Relaxed surfaces of Mg4Ti3N6 (R3)

Miller indices refer to the conventional cell with roughly a = 8.0 Å, c = 7.4 Å. A slab's termination, or an adsorbate's site, needn't be the most stable one. Unless it was free, the lattice is the bulk crystal's, which may come from another functional.

A (3-2-12) slab (16 Mg, 24 N and 12 Ti atoms), relaxed in r2SCAN with the first 26 atoms held:
52
Lattice="6.803 0 0 1.3123 9.4878 0 0 0 21.3719" pbc="T T F"
N 4.097 1.214 6.083
Mg 6.086 2.069 6.103
N 2.641 5.424 6.109
N 6.577 6.771 6.109
Mg 1.909 7.386 6.14
Mg 2.003 0.756 6.207
Mg 3.411 3.357 6.171
N 5.446 4.161 6.211
N 1.277 2.8 6.298
Ti 0.78 4.685 6.335
Ti 4.854 5.947 6.313
Ti 6.167 8.953 6.314
N 8.054 9.452 6.31
N 6.131 8.826 8.247
N 1.985 0.602 8.324
Mg 4.048 1.293 8.31
N 0.734 4.648 8.275
Mg 2.737 5.449 8.276
Mg 6.795 6.764 8.342
Ti 1.396 9.351 8.306
Ti 1.49 2.775 8.357
N 3.355 3.333 8.437
Mg 5.397 4.105 8.372
N 4.71 6.17 8.377
N 2.098 7.535 8.364
Ti 4.038 8.093 8.478
N 1.394 2.728 10.406
N 4.147 8.017 10.422
Mg 6.127 8.857 10.447
Mg 2.097 0.665 10.494
N 4.178 1.43 10.505
Ti 3.476 3.206 10.469
N 5.398 3.978 10.472
Mg 0.645 4.666 10.467
Ti 4.884 6.172 10.544
Mg 2.015 7.499 10.523
N 6.808 0.051 10.568
Ti 6.139 2.059 10.633
N 6.766 6.709 10.602
Ti 0.235 0.097 12.516
N 4.713 6.079 12.539
Ti 7.001 6.595 12.548
N 6.19 1.903 12.588
Mg 1.412 2.721 12.648
N 3.38 3.489 12.586
Mg 5.466 4.037 12.642
N 2.024 0.598 12.708
Mg 4.046 1.385 12.708
N 0.777 4.818 12.73
Ti 2.828 5.314 12.656
N 1.924 7.406 12.667
Mg 4.017 8.078 12.679

A (3-2-12) slab (16 Mg, 24 N and 12 Ti atoms), relaxed in r2SCAN with the first 26 atoms held:
52
Lattice="6.803 0 0 1.3123 9.4878 0 0 0 21.3719" pbc="T T F"
N 2.018 0.588 6.171
Mg 4.04 1.382 6.178
Mg 1.409 2.719 6.249
Mg 5.465 4.031 6.248
N 0.765 4.814 6.153
Ti 2.836 5.312 6.226
N 1.909 7.41 6.22
Mg 4.02 8.068 6.219
N 6.191 1.875 6.292
N 3.378 3.49 6.284
N 4.707 6.075 6.347
Ti 6.987 6.586 6.331
Ti 0.239 0.08 6.353
Ti 6.127 1.985 8.247
N 6.799 0.062 8.348
N 6.756 6.713 8.287
Mg 2.081 0.656 8.383
N 4.188 1.428 8.361
Ti 3.485 3.243 8.419
N 5.386 3.982 8.401
Mg 0.647 4.673 8.415
Ti 4.892 6.155 8.368
Mg 1.995 7.485 8.353
Mg 6.139 8.829 8.448
N 1.417 2.718 8.478
N 4.135 8.028 8.45
N 3.354 3.331 10.43
Ti 3.981 8.125 10.392
N 1.991 0.59 10.547
Ti 1.5 2.746 10.512
Mg 5.413 4.063 10.512
N 4.728 6.136 10.542
N 2.096 7.522 10.504
Mg 4.043 1.31 10.571
N 0.734 4.66 10.617
Mg 2.735 5.434 10.649
Mg 6.812 6.764 10.554
N 6.149 8.839 10.621
Ti 1.406 9.375 10.604
Ti 0.776 4.662 12.548
Ti 6.163 8.943 12.549
N 1.285 2.781 12.573
Ti 4.86 5.942 12.556
N 8.063 9.449 12.572
Mg 2.016 0.75 12.687
Mg 3.417 3.353 12.722
N 5.46 4.149 12.68
N 4.1 1.212 12.795
Mg 6.089 2.062 12.793
N 2.641 5.413 12.789
N 6.577 6.783 12.776
Mg 1.903 7.372 12.757

A (3-2-12) slab with Cl added as an adsorbate (1 Cl, 16 Mg, 24 N and 12 Ti atoms), relaxed in r2SCAN with the first 26 atoms held:
53
Lattice="6.803 0 0 1.3123 9.4878 0 0 0 21.3719" pbc="T T F"
N 4.097 1.214 6.083
Mg 6.086 2.069 6.103
N 2.641 5.424 6.109
N 6.577 6.771 6.109
Mg 1.909 7.386 6.14
Mg 2.003 0.756 6.207
Mg 3.411 3.357 6.171
N 5.446 4.161 6.211
N 1.277 2.8 6.298
Ti 0.78 4.685 6.335
Ti 4.854 5.947 6.313
Ti 6.167 8.953 6.314
N 8.054 9.452 6.31
N 6.131 8.826 8.247
N 1.985 0.602 8.324
Mg 4.048 1.293 8.31
N 0.734 4.648 8.275
Mg 2.737 5.449 8.276
Mg 6.795 6.764 8.342
Ti 1.396 9.351 8.306
Ti 1.49 2.775 8.357
N 3.355 3.333 8.437
Mg 5.397 4.105 8.372
N 4.71 6.17 8.377
N 2.098 7.535 8.364
Ti 4.038 8.093 8.478
N 1.398 2.727 10.406
Mg 7.436 4.667 10.448
Mg 6.136 8.855 10.356
Mg 2.096 0.667 10.483
N 4.172 1.415 10.53
Ti 3.466 3.222 10.456
N 5.399 3.975 10.476
Ti 4.872 6.177 10.547
Mg 2.004 7.493 10.533
N 4.161 8.033 10.453
N 6.803 0.033 10.608
Ti 6.118 2.055 10.649
N 6.774 6.722 10.614
Ti 0.277 0.111 12.545
N 6.195 1.916 12.614
Mg 1.403 2.749 12.62
N 3.377 3.506 12.605
Mg 5.46 4.041 12.645
N 4.759 6.086 12.589
Ti 6.971 6.535 12.563
N 2.039 0.605 12.693
Mg 4.019 1.489 12.711
N 0.778 4.809 12.694
Ti 2.841 5.34 12.652
N 1.926 7.388 12.692
Mg 3.941 8.037 12.671
Cl 6.139 8.768 13.844

A (3-2-12) slab with Cl added as an adsorbate (1 Cl, 16 Mg, 24 N and 12 Ti atoms), relaxed in r2SCAN with the first 26 atoms held:
53
Lattice="6.803 0 0 1.3123 9.4878 0 0 0 21.3719" pbc="T T F"
N 2.018 0.588 6.171
Mg 4.04 1.382 6.178
Mg 1.409 2.719 6.249
Mg 5.465 4.031 6.248
N 0.765 4.814 6.153
Ti 2.836 5.312 6.226
N 1.909 7.41 6.22
Mg 4.02 8.068 6.219
N 6.191 1.875 6.292
N 3.378 3.49 6.284
N 4.707 6.075 6.347
Ti 6.987 6.586 6.331
Ti 0.239 0.08 6.353
Ti 6.127 1.985 8.247
N 6.799 0.062 8.348
N 6.756 6.713 8.287
Mg 2.081 0.656 8.383
N 4.188 1.428 8.361
Ti 3.485 3.243 8.419
N 5.386 3.982 8.401
Mg 0.647 4.673 8.415
Ti 4.892 6.155 8.368
Mg 1.995 7.485 8.353
Mg 6.139 8.829 8.448
N 1.417 2.718 8.478
N 4.135 8.028 8.45
Ti 4.032 8.116 10.323
N 3.349 3.343 10.429
Ti 1.484 2.766 10.488
Mg 5.409 4.075 10.501
N 2.108 7.529 10.518
N 2.003 0.586 10.577
Mg 4.05 1.317 10.566
N 0.729 4.664 10.609
Mg 2.736 5.448 10.628
N 4.726 6.173 10.574
Mg 6.814 6.767 10.557
N 6.114 8.823 10.648
Ti 1.453 9.379 10.58
Ti 0.795 4.682 12.54
N 1.276 2.807 12.59
Ti 4.861 5.9 12.601
Ti 6.227 8.993 12.576
N 8.053 9.48 12.592
Mg 1.994 0.844 12.721
Mg 3.406 3.36 12.69
N 5.448 4.158 12.69
N 4.112 1.252 12.757
Mg 6.083 2.1 12.775
N 2.641 5.42 12.758
N 6.587 6.77 12.76
Mg 1.834 7.357 12.789
Cl 3.968 8.141 13.93

A (3-2-12) slab with OH added as an adsorbate (1 H, 16 Mg, 24 N, 1 O and 12 Ti atoms), relaxed in r2SCAN with the first 26 atoms held:
54
Lattice="6.803 0 0 1.3123 9.4878 0 0 0 21.3719" pbc="T T F"
N 4.097 1.214 6.083
Mg 6.086 2.069 6.103
N 2.641 5.424 6.109
N 6.577 6.771 6.109
Mg 1.909 7.386 6.14
Mg 2.003 0.756 6.207
Mg 3.411 3.357 6.171
N 5.446 4.161 6.211
N 1.277 2.8 6.298
Ti 0.78 4.685 6.335
Ti 4.854 5.947 6.313
Ti 6.167 8.953 6.314
N 8.054 9.452 6.31
N 6.131 8.826 8.247
N 1.985 0.602 8.324
Mg 4.048 1.293 8.31
N 0.734 4.648 8.275
Mg 2.737 5.449 8.276
Mg 6.795 6.764 8.342
Ti 1.396 9.351 8.306
Ti 1.49 2.775 8.357
N 3.355 3.333 8.437
Mg 5.397 4.105 8.372
N 4.71 6.17 8.377
N 2.098 7.535 8.364
Ti 4.038 8.093 8.478
N 1.394 2.729 10.407
N 4.156 8.026 10.447
Mg 6.137 8.85 10.388
Mg 2.09 0.67 10.476
N 4.174 1.417 10.514
Ti 3.469 3.216 10.459
N 5.396 3.977 10.476
Mg 7.438 4.671 10.452
Ti 4.86 6.168 10.543
Mg 2.011 7.491 10.533
N 0.006 0.04 10.585
N 6.774 6.719 10.598
Ti 6.126 2.061 10.651
Ti 0.267 0.085 12.519
Ti 6.949 6.563 12.534
N 6.188 1.91 12.618
Mg 1.406 2.74 12.622
N 3.379 3.504 12.6
Mg 5.461 4.038 12.649
N 4.769 6.094 12.615
Mg 4.007 8.073 12.647
N 2.026 0.613 12.691
Mg 4.042 1.404 12.67
N 0.785 4.828 12.684
Ti 2.838 5.331 12.662
N 1.899 7.442 12.727
O 6.027 8.82 13.06
H 6.165 8.76 14.013

A (3-2-12) slab (16 Mg, 24 N and 12 Ti atoms), relaxed in HSE06+D4 with the first 26 atoms held:
52
Lattice="6.803 0 0 1.3123 9.4878 0 0 0 21.3719" pbc="T T F"
N 4.097 1.214 6.083
Mg 6.086 2.069 6.103
N 2.641 5.424 6.109
N 6.577 6.771 6.109
Mg 1.909 7.386 6.14
Mg 2.003 0.756 6.207
Mg 3.411 3.357 6.171
N 5.446 4.161 6.211
N 1.277 2.8 6.298
Ti 0.78 4.685 6.335
Ti 4.854 5.947 6.313
Ti 6.167 8.953 6.314
N 8.054 9.452 6.31
N 6.131 8.826 8.247
N 1.985 0.602 8.324
Mg 4.048 1.293 8.31
N 0.734 4.648 8.275
Mg 2.737 5.449 8.276
Mg 6.795 6.764 8.342
Ti 1.396 9.351 8.306
Ti 1.49 2.775 8.357
N 3.355 3.333 8.437
Mg 5.397 4.105 8.372
N 4.71 6.17 8.377
N 2.098 7.535 8.364
Ti 4.038 8.093 8.478
N 1.383 2.725 10.365
Ti 3.5 3.199 10.441
N 5.392 3.964 10.441
Mg 7.441 4.663 10.436
N 4.151 8.007 10.388
Mg 6.125 8.857 10.441
N 6.804 0.061 10.523
Mg 2.099 0.669 10.463
N 4.186 1.442 10.472
Ti 4.895 6.176 10.514
Mg 2.015 7.502 10.485
Ti 6.15 2.053 10.591
N 6.754 6.705 10.569
Ti 0.233 0.103 12.456
N 6.203 1.899 12.519
N 3.375 3.487 12.519
N 4.685 6.061 12.467
Ti 7.03 6.607 12.5
N 2.006 0.594 12.649
Mg 1.413 2.722 12.584
Mg 5.467 4.037 12.586
Ti 2.83 5.304 12.583
N 1.928 7.396 12.599
Mg 4.029 8.076 12.628
Mg 4.047 1.359 12.659
N 0.781 4.83 12.671

A (3-2-12) slab with Cl added as an adsorbate (1 Cl, 16 Mg, 24 N and 12 Ti atoms), relaxed in HSE06+D4 with the first 26 atoms held:
53
Lattice="6.803 0 0 1.3123 9.4878 0 0 0 21.3719" pbc="T T F"
N 4.097 1.214 6.083
Mg 6.086 2.069 6.103
N 2.641 5.424 6.109
N 6.577 6.771 6.109
Mg 1.909 7.386 6.14
Mg 2.003 0.756 6.207
Mg 3.411 3.357 6.171
N 5.446 4.161 6.211
N 1.277 2.8 6.298
Ti 0.78 4.685 6.335
Ti 4.854 5.947 6.313
Ti 6.167 8.953 6.314
N 8.054 9.452 6.31
N 6.131 8.826 8.247
N 1.985 0.602 8.324
Mg 4.048 1.293 8.31
N 0.734 4.648 8.275
Mg 2.737 5.449 8.276
Mg 6.795 6.764 8.342
Ti 1.396 9.351 8.306
Ti 1.49 2.775 8.357
N 3.355 3.333 8.437
Mg 5.397 4.105 8.372
N 4.71 6.17 8.377
N 2.098 7.535 8.364
Ti 4.038 8.093 8.478
Mg 6.131 8.852 10.337
Mg 2.101 0.671 10.448
N 1.412 2.733 10.369
Ti 3.465 3.219 10.422
N 5.403 3.956 10.444
Mg 7.426 4.662 10.411
N 4.165 8.021 10.421
N 4.179 1.423 10.497
Ti 4.86 6.166 10.505
Mg 1.996 7.493 10.493
N 6.798 0.042 10.565
Ti 6.103 2.058 10.602
N 6.767 6.715 10.583
Ti 0.277 0.128 12.476
N 3.371 3.511 12.542
N 4.74 6.069 12.531
Ti 6.985 6.53 12.498
N 2.028 0.601 12.631
N 6.201 1.91 12.554
Mg 1.4 2.759 12.552
Mg 5.458 4.037 12.587
N 0.786 4.816 12.623
Ti 2.853 5.341 12.591
N 1.921 7.374 12.631
Mg 3.925 8.028 12.596
Mg 4.006 1.496 12.65
Cl 6.136 8.765 13.725

A (3-2-12) slab with OH added as an adsorbate (1 H, 16 Mg, 24 N, 1 O and 12 Ti atoms), relaxed in HSE06+D4 with the first 26 atoms held:
54
Lattice="6.803 0 0 1.3123 9.4878 0 0 0 21.3719" pbc="T T F"
N 4.097 1.214 6.083
Mg 6.086 2.069 6.103
N 2.641 5.424 6.109
N 6.577 6.771 6.109
Mg 1.909 7.386 6.14
Mg 2.003 0.756 6.207
Mg 3.411 3.357 6.171
N 5.446 4.161 6.211
N 1.277 2.8 6.298
Ti 0.78 4.685 6.335
Ti 4.854 5.947 6.313
Ti 6.167 8.953 6.314
N 8.054 9.452 6.31
N 6.131 8.826 8.247
N 1.985 0.602 8.324
Mg 4.048 1.293 8.31
N 0.734 4.648 8.275
Mg 2.737 5.449 8.276
Mg 6.795 6.764 8.342
Ti 1.396 9.351 8.306
Ti 1.49 2.775 8.357
N 3.355 3.333 8.437
Mg 5.397 4.105 8.372
N 4.71 6.17 8.377
N 2.098 7.535 8.364
Ti 4.038 8.093 8.478
Mg 2.096 0.674 10.442
N 1.399 2.73 10.369
Ti 3.478 3.213 10.424
N 5.397 3.961 10.448
Mg 7.429 4.667 10.415
N 4.16 8.015 10.417
Mg 6.135 8.846 10.366
N 6.806 0.048 10.545
N 4.185 1.427 10.482
Ti 4.853 6.166 10.509
Mg 2.002 7.491 10.497
Ti 6.119 2.058 10.606
N 6.768 6.712 10.564
Ti 0.271 0.094 12.456
N 3.377 3.513 12.536
Ti 6.957 6.559 12.475
N 2.018 0.609 12.629
Mg 4.037 1.405 12.613
N 6.193 1.899 12.561
Mg 1.406 2.747 12.555
Mg 5.463 4.037 12.595
N 0.799 4.838 12.619
Ti 2.847 5.329 12.598
N 4.765 6.087 12.564
Mg 4 8.068 12.578
N 1.888 7.444 12.665
O 6.022 8.82 12.994
H 6.144 8.763 13.946
